Relaxed surfaces of CsSb2Sc2Zr14Ga4Si10 (Cmmm)

Miller indices refer to the conventional cell with roughly a = 3.8 Å, b = 89.5 Å, c = 3.8 Å. A slab's termination, or an adsorbate's site, needn't be the most stable one. Unless it was free, the lattice is the bulk crystal's, which may come from another functional.

A (010) slab (2 Cs, 8 Ga, 4 Sb, 4 Sc, 20 Si and 28 Zr atoms), relaxed in r2SCAN:
66
Lattice="5.4054 0 0 0.0056 5.4054 0 0 0 61.1666" pbc="T T F"
Cs 0.002 0.002 8.418
Sb 2.704 0.001 11.09
Sb 0.004 2.704 11.09
Sc 0.001 0.001 12.048
Sc 2.706 2.704 11.975
Zr 2.702 0.001 14.174
Zr 0.003 2.702 14.174
Ga 2.706 2.703 14.727
Ga 5.41 5.404 14.754
Si 4.054 1.353 16.38
Si 1.357 4.052 16.38
Zr 1.352 1.351 17.041
Zr 4.058 4.054 17.041
Zr 4.055 1.351 19.158
Zr 1.355 4.054 19.158
Si 1.353 1.351 19.784
Si 4.058 4.054 19.784
Si 0 0 21.371
Si 2.705 2.703 21.37
Zr 2.703 0 22.002
Zr 0.003 2.703 22.002
Zr 0 0 24.107
Zr 2.705 2.703 24.107
Si 2.703 0 24.777
Si 0.003 2.703 24.777
Ga 1.354 1.352 26.385
Ga 4.057 4.053 26.385
Zr 4.057 1.35 27.021
Zr 1.354 4.055 27.021
Zr 1.354 1.353 29.174
Zr 4.057 4.052 29.174
Si 4.057 1.35 29.786
Si 1.354 4.056 29.786
Si 5.406 2.705 31.381
Si 2.71 5.404 31.381
Zr 0.002 0.002 31.993
Zr 2.704 2.701 31.992
Zr 5.407 2.704 34.146
Zr 2.709 5.404 34.146
Ga 0.001 0.001 34.782
Ga 2.705 2.702 34.781
Si 4.055 1.351 36.39
Si 1.356 4.054 36.39
Zr 1.353 1.351 37.06
Zr 4.058 4.054 37.06
Zr 4.056 1.351 39.165
Zr 1.356 4.054 39.165
Si 1.353 1.351 39.796
Si 4.058 4.054 39.796
Si 0 0 41.383
Si 2.706 2.703 41.383
Zr 2.703 0 42.009
Zr 0.003 2.703 42.009
Zr 0 0 44.125
Zr 2.706 2.703 44.126
Si 2.701 0.002 44.786
Si 0.005 2.701 44.786
Ga 1.352 1.351 46.439
Ga 4.06 4.055 46.412
Zr 4.055 1.352 46.993
Zr 1.357 4.053 46.993
Sc 4.057 4.053 49.118
Sc 1.352 1.35 49.192
Sb 4.054 1.35 50.076
Sb 1.354 4.053 50.076
Cs 4.056 4.052 52.749

A (010) slab with Cs beyond the crystal's formula (2 Cs, 4 Ga, 2 Sb, 2 Sc, 10 Si and 14 Zr atoms), relaxed in r2SCAN:
34
Lattice="3.8202 0 0 0 3.8242 0 0 0 61.1666" pbc="T T F"
Cs 0 0 8.389
Sb 1.91 1.912 11.043
Sc 0 0 12.053
Zr 1.91 1.912 14.161
Ga 0 0 14.755
Si 1.91 0 16.381
Zr 0 1.912 17.048
Zr 1.91 0 19.161
Si 0 1.912 19.79
Si 0 0 21.372
Zr 1.91 1.912 22.006
Zr 0 0 24.112
Si 1.91 1.912 24.782
Ga 0 1.912 26.389
Zr 1.91 0 27.021
Zr 0 1.912 29.177
Si 1.91 0 29.787
Si 1.91 1.912 31.38
Zr 0 0 31.989
Zr 1.91 1.912 34.146
Ga 0 0 34.778
Si 1.91 0 36.385
Zr 0 1.912 37.055
Zr 1.91 0 39.161
Si 0 1.912 39.795
Si 0 0 41.376
Zr 1.91 1.912 42.006
Zr 0 0 44.119
Si 1.91 1.912 44.786
Ga 0 1.912 46.412
Zr 1.91 0 47.006
Sc 0 1.912 49.113
Sb 1.91 0 50.124
Cs 0 1.912 52.778
